Relaxed surfaces of ThC (Cmcm)

Miller indices refer to the conventional cell with roughly a = 3.8 Å, b = 12.0 Å, c = 9.8 Å. A slab's termination, or an adsorbate's site, needn't be the most stable one. Unless it was free, the lattice is the bulk crystal's, which may come from another functional.

A (011) slab (18 C and 18 Th atoms, net moment 4.7 μB), relaxed in r2SCAN with the first 12 atoms held:
36
Lattice="3.8236 0 0 0 15.8677 0 0 0 26.3452" pbc="T T F"
Th 1.912 3.015 11.647
Th 0 6.348 11.898
C 1.912 8.096 12.328
Th 0 10.233 12.575
C 1.912 0.86 12.866
C 0 4.034 13.173
C 1.912 11.968 13.173
C 1.912 7.208 13.48
Th 0 13.703 13.77
C 1.912 15.839 14.017
Th 0 1.72 14.447
Th 1.912 5.053 14.699
Th 0 14.003 7.989
Th 1.912 1.56 8.358
Th 1.912 5.351 8.813
C 0 11.864 9.159
C 1.912 15.008 9.204
C 0 3.415 9.372
C 0 6.956 9.388
Th 1.912 8.765 9.949
C 0 2.096 9.951
C 0 10.881 10.156
Th 1.912 12.608 10.675
Th 0 0.003 11.05
Th 0 8.064 15.295
Th 1.912 11.327 15.671
C 0 13.054 16.189
C 0 5.972 16.394
Th 1.912 15.171 16.396
C 0 1.111 16.957
C 0 4.653 16.973
C 1.912 8.927 17.142
C 0 12.072 17.186
Th 1.912 2.716 17.532
Th 1.912 6.508 17.987
Th 0 9.932 18.356

A (023) slab (48 C and 48 Th atoms, net moment 12 μB), relaxed in r2SCAN with the first 42 atoms held:
96
Lattice="7.6472 0 0 1.9118 21.1933 0 0 0 27.1101" pbc="T T F"
Th 1.912 18.321 12.118
Th 5.735 18.321 12.118
Th 1.912 14.378 12.155
Th 5.735 14.378 12.155
Th 1.912 8.024 12.272
Th 5.735 8.024 12.272
C 3.824 16.175 12.262
C 7.647 16.175 12.262
C 3.824 20.136 12.392
C 7.647 20.136 12.392
C 1.912 2.903 12.521
C 5.735 2.903 12.521
Th 3.824 11.054 12.512
Th 7.647 11.054 12.512
Th 3.824 4.701 12.628
Th 7.647 4.701 12.628
Th 3.824 0.757 12.665
Th 7.647 0.757 12.665
C 3.824 15.511 13.555
C 7.647 15.511 13.555
C 1.912 12.333 13.828
C 5.735 12.333 13.828
C 3.824 9.156 14.101
C 7.647 9.156 14.101
Th 1.912 2.716 14.99
Th 5.735 2.716 14.99
Th 3.824 19.965 15.028
Th 7.647 19.965 15.028
C 3.824 0.57 15.134
C 7.647 0.57 15.134
Th 3.824 13.612 15.144
Th 7.647 13.612 15.144
C 3.824 4.53 15.264
C 7.647 4.53 15.264
C 3.824 8.491 15.394
C 7.647 8.491 15.394
Th 1.912 16.642 15.384
Th 5.735 16.642 15.384
Th 1.912 6.345 15.538
Th 5.735 6.345 15.538
Th 1.912 10.288 15.5
Th 5.735 10.288 15.5
C 6.206 18.29 8.543
C 2.292 17.887 8.689
C 7.576 4.127 8.991
Th 3.747 12.803 9.218
Th 7.595 12.84 9.243
Th 3.825 9.014 9.434
Th 7.659 9.11 9.421
Th 1.889 2.328 9.537
C 5.749 14.487 9.543
Th 5.921 2.326 9.573
Th 1.779 5.605 9.58
Th 5.817 5.651 9.565
C 1.953 14.446 9.572
Th 7.696 16.352 9.633
Th 3.905 16.263 9.675
C 1.748 18.465 9.729
C 5.733 18.223 9.776
Th 3.859 20.145 9.802
Th 7.542 20.211 9.781
C 3.77 0.742 10.021
C 0.089 0.775 10.01
C 2.209 11.079 10.13
C 6.034 11.097 10.155
C 7.642 6.971 10.709
C 3.801 6.986 10.759
C 1.93 9.922 10.911
C 5.736 9.933 10.914
C 1.968 3.861 11.377
C 5.666 3.863 11.372
C 1.91 21.068 16.435
C 5.744 21.063 16.43
C 1.926 14.735 16.755
C 5.751 14.734 16.765
C 3.827 17.777 16.967
C 7.65 17.774 16.961
C 2.234 13.577 17.521
C 6.064 13.575 17.534
Th 1.9 0.883 17.924
Th 5.77 0.911 17.93
Th 3.79 4.502 17.881
Th 7.663 4.488 17.894
C 5.725 6.072 17.853
C 1.919 6.321 17.88
Th 7.644 8.241 17.883
Th 3.834 8.255 17.875
Th 1.92 19.115 17.993
Th 5.74 19.141 17.991
C 1.894 10.113 18.092
C 5.738 10.094 18.09
Th 3.839 15.62 18.241
Th 7.665 15.622 18.239
Th 3.713 11.775 18.414
Th 7.542 11.767 18.429
C 1.858 5.847 19.129

A (021) slab (24 C and 24 Th atoms, net moment 6.3 μB), relaxed in r2SCAN with the first 14 atoms held:
48
Lattice="3.8236 0 0 0 23.0965 0 0 0 26.1633" pbc="T T F"
C 0 6.31 11.79
C 1.912 17.859 11.79
Th 1.912 9.464 11.941
Th 0 21.012 11.941
Th 0 3.873 12.224
Th 1.912 15.421 12.224
C 0 10.901 13.082
C 1.912 22.45 13.082
Th 1.912 6.382 13.939
Th 0 17.93 13.939
Th 0 0.791 14.222
Th 1.912 12.339 14.222
C 1.912 3.944 14.373
C 0 15.493 14.373
Th 0 2.977 8.714
Th 1.912 21.234 8.703
Th 1.912 14.495 8.757
Th 0 9.14 9.168
C 0 19.951 9.232
C 0 0.665 9.27
C 1.912 12.148 9.302
C 1.912 10.911 9.95
Th 0 17.748 10.02
Th 1.912 6.073 10.052
C 0 22.613 10.053
C 1.912 3.498 10.214
C 0 15.059 10.184
C 0 7.536 10.934
Th 1.912 0.936 11.019
Th 0 12.454 11.03
C 1.912 19.145 12.376
C 0 14.206 13.788
Th 0 9.319 15.144
Th 1.912 20.897 15.133
C 1.912 2.718 15.229
C 0 6.756 15.95
C 1.912 18.292 15.979
Th 0 4.182 16.111
C 1.912 10.738 16.11
Th 1.912 15.603 16.144
C 0 22.44 16.213
C 1.912 9.59 16.894
C 1.912 13.4 16.931
C 0 21.203 16.861
Th 1.912 1.115 16.995
Th 1.912 7.278 17.449
Th 0 18.856 17.406
Th 0 12.117 17.461

A (131) slab (48 C and 48 Th atoms, net moment 10.8 μB), relaxed in r2SCAN with the first 42 atoms held:
96
Lattice="10.4167 0 0 -4.2105 16.4848 0 0 0 26.4645" pbc="T T F"
C 5.382 0.646 11.388
C 3.277 8.888 11.388
C 6.734 0.991 11.795
Th 8.857 2.267 11.811
C 4.629 9.234 11.795
Th 6.751 10.509 11.811
Th 5.356 3.226 11.881
C 7.61 4.604 11.877
Th -0.554 5.983 11.872
Th 6.363 6.942 11.943
Th 3.251 11.468 11.881
C 5.504 12.847 11.877
Th -2.659 14.225 11.872
Th 4.258 15.184 11.943
C -1.932 8.217 11.958
C -4.037 16.46 11.958
C 1.526 0.32 12.365
C -0.579 8.563 12.365
Th 1.856 3.139 12.838
Th -0.249 11.382 12.838
C 1.7 5.755 13.232
C -0.406 13.998 13.232
Th 3.648 0.129 13.626
Th 1.543 8.371 13.626
C 3.978 2.948 14.099
C 1.873 11.19 14.099
C 5.331 3.294 14.506
Th 7.453 4.569 14.522
C 3.226 11.536 14.506
Th 5.348 12.811 14.522
Th 0.148 0.043 14.584
Th 3.953 5.528 14.592
C 6.206 6.906 14.588
Th -1.957 8.285 14.584
Th 1.848 13.77 14.592
C 4.101 15.149 14.588
Th 7.065 1.002 14.654
C 9.187 2.277 14.669
Th 4.959 9.244 14.654
C 7.081 10.519 14.669
C 0.123 2.622 15.076
C -1.983 10.865 15.076
Th 4.098 4.179 8.467
Th 2.1 12.325 8.529
C 5.802 2.942 9.126
Th 6.943 0.854 9.212
Th 0.681 3.716 9.212
C 6.377 6.949 9.196
Th -1.385 11.955 9.175
C 9.083 2.142 9.34
Th 7.653 4.615 9.329
C -0.559 5.928 9.278
Th -2.098 8.24 9.288
Th 4.84 9.007 9.255
C 6.927 10.439 9.312
Th 5.602 12.88 9.311
C -2.675 14.118 9.265
C 3.257 14.275 9.339
C 4.331 15.18 9.268
Th -4.14 16.48 9.323
C 5.137 6.345 9.509
C 0.76 6.288 9.678
C -1.372 14.53 9.665
Th 3.339 0.952 10.196
Th 1.159 9.096 10.245
C 3.008 3.53 10.474
C 0.987 11.748 10.475
Th 2.905 6.146 10.975
Th 0.76 14.364 10.965
Th 0.533 5.39 15.5
Th -1.611 13.607 15.49
C 0.307 8.006 15.989
C -1.714 16.223 15.991
Th 0.135 10.657 16.219
Th 2.166 2.317 16.269
C 2.666 5.224 16.8
C 0.534 13.466 16.786
C 6.574 13.408 16.955
C 6.839 1.126 17.125
Th 5.434 3.273 17.141
C 8.454 5.479 17.126
Th 4.057 15.139 17.136
C 7.38 4.573 17.196
C 3.969 5.635 17.2
Th 6.109 6.873 17.154
C 4.783 9.314 17.153
Th 6.871 10.747 17.21
Th 3.392 11.514 17.176
C 1.853 13.825 17.187
C 10.119 0.327 17.338
Th 8.978 2.415 17.252
Th 2.679 7.799 17.289
C 5.334 12.804 17.269
Th 0.613 16.037 17.252
Th -0.806 7.428 17.936
Th -2.804 15.575 17.997
